Relaxed structures: amorphous As40Ga8Se52

A learned potential made each cell by melting and quenching, and DFT then relaxed it at 0 K.

A cell of the glass, with its volume free (As40Ga8Se52), relaxed in r2SCAN+rVV10:
100
Lattice="14.1082 0 0 0 14.1082 0 0 0 14.1082" pbc="T T T"
Ga 2.268 5.723 0.057
As 1.481 9.376 0.054
As 3.811 13.036 0.051
Se 13.547 10.628 0.162
Se 10.809 13.626 0.319
Se 0.474 7.27 0.418
Se 10.834 8.191 0.61
As 7.94 2 0.713
As 5.509 2.578 0.792
As 0.768 13.73 1.121
As 11.269 2.713 1.185
Se 5.642 10.22 1.352
Se 2.013 1.672 1.464
Se 12.508 4.777 1.454
As 5.171 5.091 1.52
As 9.019 7.212 1.806
Se 2.495 12.168 1.887
Se 7.47 14.054 1.932
As 4.027 8.533 2.159
Se 2.963 4.84 2.288
As 5.17 0.514 2.469
Se 8.48 3.562 2.523
Se 9.604 10.904 2.953
Se 11.826 1.352 3.114
As 7.988 9.165 3.134
As 13.934 4.035 3.25
Se 2.294 9.455 3.635
As 11.692 9.863 3.637
Se 12.779 12 3.725
Se 10.188 6.568 3.813
Se 5.431 2.343 4.073
As 4.535 12.709 4.196
As 7.816 2.091 4.305
Se 6.534 6.465 4.322
As 5.15 8.425 4.414
As 12.007 3.254 4.603
Se 0.053 5.941 4.732
As 2.776 7.562 5.042
Se 2.596 13.921 4.964
As 8.527 7.728 5.132
Se 6.399 13.278 5.624
As 11.887 13.14 5.663
Se 11.148 9.502 5.94
Se 7.891 3.781 6.035
Se 3.177 3.719 6.124
Se 13.537 2.257 6.181
As 9.943 11.566 6.21
Ga 0.755 4.258 6.353
As 3.58 1.264 6.594
As 9.892 2.769 6.873
Se 1.63 8.564 6.924
Se 4.464 10.546 7.03
Se 13.576 12.649 7.24
Se 11.737 5.754 7.633
As 6.291 11.935 7.677
Se 8.824 0.877 7.885
Se 1.799 1.14 8.192
Se 4.617 6.617 8.22
As 8.147 6.101 8.546
Ga 2.632 3.361 8.577
Se 10.049 11.49 8.642
As 10.097 4.501 8.723
Se 0.867 4.987 8.709
Ga 2.291 7.075 8.705
Ga 12.49 11.254 8.822
Se 9.179 8.2 9.038
Se 13.255 9.015 9.063
As 4.941 13.531 9.103
As 10.785 14.086 9.06
As 4.025 9.904 9.322
Ga 11.444 7.484 9.351
Se 12.372 2.08 9.735
Se 4.62 3.218 9.835
Se 6.31 9.737 10.125
Se 3.293 12.081 10.063
As 4.79 5.555 10.37
As 7.297 5.633 10.815
Se 7.763 3.249 10.869
Se 13.205 12.22 10.928
Se 6.488 13.674 10.935
Se 1.736 7.358 11.07
As 9.484 0.138 11.218
As 9.945 4.057 11.543
Se 1.626 0.736 11.623
Se 11.937 6.584 11.581
As 1.484 9.644 11.618
As 11.226 1.836 11.737
Ga 6.588 11.454 11.779
As 13.132 9.957 11.852
As 10.397 12.235 12.426
Se 1.26 4.265 12.606
As 9.919 7.253 12.672
Se 4.781 2.127 12.792
As 1.597 12.956 13.004
Ga 2.342 2.323 13.266
Se 4.596 10.845 13.346
Se 8.376 11.19 13.327
Se 4.63 6.235 13.629
Se 9.367 5.052 13.692
As 12.529 1.059 13.776

A cell of the glass, with its volume free (As40Ga8Se52), relaxed in r2SCAN+rVV10:
100
Lattice="14.1571 0 0 0 14.1571 0 0 0 14.1571" pbc="T T T"
Se 1.615 4.89 0.118
Ga 13.338 4.476 0.181
As 2.582 12.91 0.255
As 3.933 0.868 0.43
As 7.702 5.039 0.673
As 10.913 2.425 0.991
Se 4.182 11.423 1.254
Se 0.366 10.162 1.389
As 12.168 9.721 1.641
As 9.238 11.599 1.59
As 1.935 1.675 1.739
Se 8.576 13.897 1.658
As 0.45 7.791 1.802
Se 12.08 5.592 1.864
As 11.636 12.124 1.993
Se 1.252 13.525 2.177
Se 7.881 7.784 2.262
Se 5.077 0.442 2.508
Ga 2.223 5.078 2.617
Se 4.319 3.957 2.662
Se 8.233 4.211 2.789
Se 2.609 7.476 2.834
As 6.729 9.797 3.054
Se 11.634 1.881 3.233
As 3.495 1.888 3.636
Ga 12.696 4.03 3.555
Se 8.5 11.197 3.86
As 8.713 6.309 3.975
Se 0.836 3.999 4.22
Se 11.168 9.071 4.828
Se 7.947 0.81 5.029
As 3.886 10.46 5.01
Se 11.28 13.21 5.023
As 12.888 7.377 5.093
Se 0.045 11.34 5.219
As 4.848 6.131 5.314
Se 5.962 9.251 5.259
Se 11.668 5.261 5.524
Se 4.597 12.687 5.682
Se 7.237 5.993 5.846
As 0.777 13.555 5.958
Se 4.044 4.152 6.363
As 9.127 8.9 6.375
As 12.072 11.357 6.385
As 9.538 13.962 6.529
As 2.98 7.287 6.689
As 10.783 1.891 6.885
As 6.965 2.001 6.863
Se 3.103 9.668 7.153
As 6.47 12.3 7.224
Se 13.712 7.617 7.331
Ga 13.044 5.284 7.612
As 2.421 12.871 7.733
Se 2.867 1.098 7.832
As 13.258 13.237 7.813
Se 0.663 3.755 7.898
Se 9.76 7.229 7.899
Se 8.921 2.938 7.998
Se 9.396 10.652 8.056
As 6.23 0.254 8.546
Ga 4.492 4.71 8.641
Se 11.999 0.873 8.781
Se 6.713 5.522 8.854
As 12.519 9.782 9.019
Se 2.933 6.717 9.06
Se 11.311 4.806 9.164
Se 6.318 8.969 9.164
As 5.489 11.252 9.28
Se 0.628 12.556 9.468
As 10.265 8.956 9.582
Se 8.266 13.91 9.75
As 3.124 1.091 10.235
As 0.81 3.999 10.291
Ga 4.514 8.112 10.43
Se 4.219 3.184 10.51
Se 13.78 8.697 10.74
Se 11.556 11.443 10.656
As 7.405 11.897 10.764
As 12.516 3.722 10.882
Se 0.925 1.701 11.018
Ga 7.035 5.432 11.193
As 7.234 3.04 11.817
Se 8.92 6.759 11.832
Se 9.613 3.032 11.94
Se 3.341 9.797 11.868
Se 4.83 6.247 12.034
As 12.992 10.413 12.305
Se 12.395 5.663 12.373
Se 6.029 12.953 12.439
As 9.933 5.065 13.157
Ga 5.183 10.92 13.281
Se 6.738 9.111 13.542
As 1.124 7.179 13.608
Se 11.409 9.121 13.589
Se 11.754 12.925 13.915
As 9.957 0.409 13.967
Se 12.997 2.16 13.998
As 5.186 7.396 14.147
As 3.036 8.697 14.075
Se 6.604 3.066 14.151

A cell of the glass, with its volume free (As40Ga8Se52), relaxed in r2SCAN+rVV10:
100
Lattice="14.2785 0 0 0 14.2785 0 0 0 14.2785" pbc="T T T"
Ga 7.15 12.145 0.14
As 11.718 6.046 0.234
Se 3.161 6.671 0.383
Se 4.76 12.229 0.494
Se 7.406 2.301 0.882
Ga 9.834 2.745 0.885
Se 10.996 10.451 0.969
As 1.763 8.386 1.354
Se 10.265 4.957 1.761
As 3.494 0.679 2.033
As 1.618 13.279 2.23
Se 10.603 1.039 2.297
Se 8.362 12.405 2.252
As 12.566 7.899 2.351
Ga 8.286 0.593 2.54
Se 2.509 2.886 2.455
As 12.806 10.393 2.528
Se 6.149 5.529 2.567
As 4.088 6.732 2.642
Se 0.467 6.924 2.804
Se 4.78 9.107 2.764
Se 13.994 0.207 2.983
As 7.09 9.178 3.369
Se 13.352 3.683 3.485
As 6.602 11.662 3.798
Se 2.291 11.848 4.087
As 0.635 2.067 4.286
Se 11.37 7.695 4.447
Se 6.955 0.939 4.454
As 11.535 10.088 4.704
As 5.71 5.68 4.944
Se 9.827 3.563 5.159
As 8.023 6.431 5.334
Se 10.766 0.022 5.534
Ga 12.156 3.619 5.551
Se 2.527 8.226 5.567
Se 5.375 3.427 5.68
Se 7.102 8.602 5.783
Se 7.906 11.646 5.788
Se 1.832 4.575 5.873
Ga 8.379 14.007 5.92
Se 13.622 9.935 5.956
As 1.82 13.092 6.022
As 3.977 10.006 6.229
Se 13.474 1.887 6.687
As 13.669 12.207 6.679
Se 13.013 5.475 7.01
As 11.191 12.457 6.952
As 8.731 3.199 7.27
As 3.786 4.241 7.296
As 3.841 7.881 7.524
Se 2.66 11.527 7.622
As 0.43 3.824 7.658
As 8.24 5.642 7.69
Se 3.215 2.021 8.048
Se 8.126 0.138 8.298
Se 10.016 6.993 8.398
As 6.143 13.078 8.39
Se 9.185 10.592 8.759
Se 10.44 2.96 8.882
Ga 11.433 5.119 8.85
Se 1.889 7.998 8.936
Se 6.437 5.716 9.195
As 13.822 12.025 9.192
As 11.746 13.401 9.183
As 5.234 2.103 9.418
Se 1.037 13.891 9.673
Se 5.853 9.521 10.05
As 7.313 11.439 9.976
Se 5.037 14.174 10.33
As 10.354 11.794 10.538
As 13.762 1.232 10.623
Se 12.692 5.259 10.899
As 2.829 8.424 11.102
Se 1.325 2.697 11.221
Se 11.847 10.06 11.222
Se 2.515 10.803 11.187
Se 4.463 3.478 11.266
Ga 6.682 4.334 11.271
Se 8.108 2.39 11.355
As 4.837 11.131 11.565
As 9.01 6.502 11.902
Se 0.718 7.569 11.913
As 10.96 4.862 12.422
As 13.87 0.128 12.855
Se 11.005 2.457 12.949
Se 11.663 13.513 12.944
Se 8.223 13.622 12.87
As 6.749 1.184 12.952
As 0.406 3.787 13.188
Se 7.179 5.763 13.151
Ga 12.279 11.206 13.31
Se 10.249 7.768 13.55
As 4.881 10.007 13.774
Se 0.33 10.969 13.84
As 14.259 8.623 13.922
Se 7.269 9.796 13.908
Se 2.897 0.837 13.958
As 13.2 2.09 14.203
As 2.613 3.208 14.271

A cell of the glass, with its volume free (As40Ga8Se52), relaxed in r2SCAN+rVV10:
100
Lattice="14.0963 0 0 0 14.0963 0 0 0 14.0963" pbc="T T T"
Se 2.207 5.758 0.092
Ga 1.553 7.982 0.055
Se 6.901 0.84 0.577
Se 10.7 1.066 0.697
As 9.596 4.572 0.69
Se 3.621 0.846 1.017
Ga 4.389 5.789 0.991
Se 8.727 6.824 1.147
Se 11.99 4.757 1.152
Se 5.449 8.047 1.193
As 11.403 9.103 1.515
Ga 0.54 11.52 1.528
As 5.438 2.416 1.606
As 12.17 11.471 1.654
Se 4.646 11.774 1.936
Ga 8.709 1.207 2.055
Se 0.349 2.314 2.147
Se 1.538 9.3 2.099
Se 8.096 10.62 2.266
Ga 3.956 9.568 2.394
Ga 2.138 0.963 2.94
Se 12.816 7.888 3.07
Se 4.459 5.149 3.334
Se 8.43 3.295 3.441
As 11.72 5.626 3.362
As 9.897 9.525 3.423
As 9.187 7.118 3.468
Se 1.248 12.652 3.615
As 2.698 6.498 3.968
As 10.641 3.269 4.13
Se 8.896 14.035 4.095
As 5.351 12.261 4.166
As 5.479 0.656 4.329
As 7.851 11.89 4.278
Se 7.04 7.403 4.566
Se 13.635 5.046 4.69
Se 4.144 8.741 4.718
As 13.104 12.628 4.696
Se 3.282 1.362 5.008
Se 13.052 0.804 5.416
As 3.113 10.744 5.744
As 0.871 9.644 5.823
Se 2.56 5.3 6.048
Se 10.317 4.185 6.317
Se 6.458 0.053 6.506
Se 11.571 8.614 6.601
As 12.67 4.003 6.746
As 8.181 7.561 6.677
As 13.748 11.521 6.881
Se 10.447 12.668 6.931
Se 5.707 3.828 7.083
Se 7.928 9.909 7.365
As 3.022 7.122 7.517
Se 1.312 13.111 7.547
As 13.699 0.693 7.738
Ga 10.345 10.389 7.688
Se 0.827 8.225 7.783
Se 4.33 10.193 7.797
As 4.582 0.188 8.021
As 7.4 2.513 8.211
Se 6.477 6.878 8.254
As 10.987 6.991 8.273
As 3.673 3.522 8.367
Se 12.875 5.542 8.585
As 11.792 13.472 8.79
Se 10.663 1.515 9.008
As 5.205 12.116 9.076
Se 3.09 5.668 9.442
As 6.686 8.926 9.53
As 1.998 10.766 9.531
As 6.031 1.175 9.822
Se 8.163 4.208 9.814
Se 10.805 10.281 10.076
As 11.404 8.093 10.472
As 4.664 3.101 10.597
As 0.634 2.554 10.659
As 2.392 8.559 10.683
Se 3.517 12.179 10.793
Se 14.026 11.081 10.874
As 13.963 8.71 11.018
Se 14.016 0.282 11.132
Se 2.852 1.615 11.238
As 8.216 7.915 11.193
As 10.688 1.485 11.43
Se 5.927 7.141 11.58
Se 9.254 13.644 11.616
As 8.709 3.011 11.824
Se 10.012 4.947 12.452
Se 6.446 10.893 12.492
Se 13.856 3.639 12.562
Se 2.869 9.578 12.813
Se 8.427 9.676 12.831
Ga 5.216 8.94 13.054
Se 13.442 8.103 13.228
Se 11.796 11.881 13.419
As 14.089 0.401 13.625
Se 1.594 12.71 13.857
As 9.767 13.094 13.915
As 1.458 2.403 14.027
Se 5.69 4.105 13.978

A cell of the glass, with its volume free (As40Ga8Se52), relaxed in r2SCAN+rVV10:
100
Lattice="14.1889 0 0 0 14.1889 0 0 0 14.1889" pbc="T T T"
Se 9.958 7.878 0.33
Se 1.349 13.767 0.262
As 5.08 13.174 0.408
As 13.488 8.274 0.926
As 14.004 4.233 1.017
As 5.254 3.516 1.19
Se 7.943 10.778 1.193
As 11.211 11.355 1.206
Se 11.859 13.625 1.222
Se 2.805 9.129 1.392
Se 1.536 5.805 1.537
As 5.608 11.028 1.691
Se 2.981 2.723 1.751
Se 8.522 14.124 1.84
Se 13.467 10.465 2
As 2.5 0.31 2.2
As 4.932 5.777 2.299
As 9.801 1.886 2.376
Se 12.196 4.799 2.502
As 0.286 1.229 3.011
As 7.347 6.094 2.971
As 6.782 0.751 3.38
Se 7.846 2.916 3.445
Se 7.13 8.423 3.697
Ga 11.882 13.55 3.706
As 13.328 6.309 3.99
Se 11.418 7.872 4.073
Ga 3.117 3.122 4.186
Se 0.019 13.464 4.331
Ga 12.605 10.051 4.358
Se 10.802 1.342 4.494
Se 4.005 5.322 4.486
Se 10.795 11.583 4.537
Se 0.802 2.897 4.702
As 3.909 13.683 5.121
As 7.061 5.285 5.315
As 7.911 13.764 5.299
Se 4.697 1.77 5.428
Se 5.941 12.358 5.411
Se 9.535 5.061 5.55
Se 0.443 10.311 5.605
As 6.202 7.614 5.757
Se 12.785 5.452 6.177
As 10.836 6.882 6.377
Se 2.601 7.357 7.005
Se 7.7 0.982 7.258
Se 7.591 8.752 7.325
Se 2.92 13.323 7.299
As 13.048 12.304 7.413
As 11.213 10.563 7.504
As 2.343 1.435 7.627
Ga 0.807 9.066 7.619
As 4.046 9.322 7.579
Se 11.688 0.247 7.722
Se 9.171 11.569 8.161
Ga 9.348 13.915 8.439
As 9.681 3.458 8.735
Se 1.025 4.505 8.683
Se 7.577 4.582 8.721
Se 13.209 7.952 8.759
As 5.864 8.25 8.971
Se 2.383 10.114 9.135
Se 4.115 2.005 9.18
As 1.99 6.627 9.333
Se 5.956 11.91 9.34
Se 0.881 0.692 9.501
As 12.811 1.448 9.535
Se 11.06 5.179 9.642
As 12.037 9.822 9.749
Se 13.608 11.646 9.689
Ga 2.813 3.736 10.12
Se 4.083 5.772 10.207
Se 9.056 0.05 10.834
As 7.445 5.659 10.85
As 5.992 9.989 10.768
As 5.662 13.765 10.939
As 9.175 2.366 11.005
Se 8.333 9.673 11.292
As 9.819 6.306 11.379
Se 12.713 0.077 11.55
As 13.628 3.773 11.557
Se 3.351 13.965 11.59
As 7.092 3.512 11.97
Se 2.108 7.618 12.295
Se 1.724 3.428 12.383
Se 6.548 12.536 12.815
As 12.82 1.919 13.04
Se 10.471 2.609 13.079
Se 11.66 10.999 13.081
Se 13.107 5.432 13.211
As 11.846 8.625 13.167
Se 4.588 4.444 13.257
As 3.054 12.38 13.372
Ga 2.441 5.587 13.492
As 10.176 5.157 13.633
Ga 7.977 9.14 13.613
As 1.187 9.246 13.787
Se 6.052 7.731 13.949
As 4.613 9.66 14.036
Se 7.907 4.295 14.069

A cell of the glass, with its volume free (As40Ga8Se52), relaxed in r2SCAN+rVV10:
100
Lattice="14.1956 0 0 0 14.1956 0 0 0 14.1956" pbc="T T T"
Ga 8.212 0.239 0.1
Se 12.18 8.32 0.074
Se 12.433 13.439 0.084
As 9.274 10.534 0.211
Se 1.399 8.775 0.31
Se 5.577 3.602 0.41
Se 2.27 12.934 0.398
As 10.561 4.866 0.504
As 10.821 2.403 0.598
Se 0.605 2.332 0.815
As 4.728 1.453 1.096
Ga 0.296 14.12 1.155
As 6.136 11.031 1.264
Se 7.744 9.195 1.462
Se 8.69 2.006 1.628
Se 8.996 12.562 1.551
As 14.059 5.901 1.685
As 13.773 8.391 1.895
Se 4.112 10.2 2.216
As 11.384 13.132 2.203
As 11.958 4.907 2.541
Se 11.983 10.868 2.505
Se 5.771 0.408 3.038
Se 2.874 7.302 3.003
As 1.701 5.192 3.218
Se 11.144 7.009 3.323
As 5.926 5.017 3.591
Se 0.171 13.729 3.593
As 3.926 11.966 3.971
As 14.103 1.831 4.129
Se 7.341 6.904 4.1
Se 7.592 3.614 4.605
As 5.732 8.564 4.637
Se 9.196 9.809 4.848
Se 6.195 12.063 4.796
Ga 11.526 10.574 4.864
Ga 6.384 1.632 4.97
Se 1.991 2.406 5.148
Se 0.205 5.409 5.092
Ga 12.656 7.14 5.239
As 3.65 7.282 5.319
Se 4.506 5.067 5.528
Se 13.366 9.353 5.723
Se 3.071 10.545 5.743
Se 11.001 12.77 5.766
As 10.716 2.949 6.076
As 2.807 0.378 6.156
As 12.818 1.598 6.336
Se 7.978 0.395 6.442
Ga 5.217 11.058 6.752
Se 4.69 1.751 6.853
As 12.938 13.379 6.999
Se 6.277 8.791 7.065
As 8.747 9.23 7.108
Se 11.685 6.51 7.38
As 9.206 2.047 7.854
Se 13.787 3.112 7.879
As 7.997 4.259 7.914
As 11.604 4.245 8.045
Ga 6.151 0.121 8.108
Se 1.653 0.219 8.313
As 1.416 7.001 8.296
Se 8.536 11.276 8.416
Se 3.074 5.249 8.453
As 10.925 11.131 8.596
Se 5.19 12.269 8.752
As 11.46 13.58 8.971
Se 13.878 10.026 9.276
As 6.104 3.482 9.443
Se 3.028 8.501 9.362
As 2.021 10.722 9.367
As 3.078 1.516 9.821
As 9.063 7.409 9.981
Se 6.812 1.268 10.087
As 9.097 4.89 10.1
Se 0.043 6.041 10.081
Se 6.734 8.032 10.237
Ga 2.091 4.876 10.608
Se 13.118 13.46 10.681
Se 10.918 10.496 10.94
Se 1.333 2.583 11.225
As 13.186 11.086 11.324
Se 7.08 4.572 11.359
Se 3.843 14.127 11.41
Se 12.204 2.912 11.771
Se 2.331 10.809 11.751
Se 3.808 5.53 12.128
Se 9.532 0.079 12.28
As 1.786 13.127 12.266
Se 9.441 7.244 12.365
As 7.83 10.869 12.351
As 9.904 2.431 12.517
As 11.969 5.154 12.61
As 7.238 8.429 12.59
As 14.09 8.033 12.822
Se 5.541 10.769 13.114
As 2.431 2.128 13.512
Se 0.127 5.532 13.489
Se 5.879 14.108 13.886
As 3.307 4.427 14.177
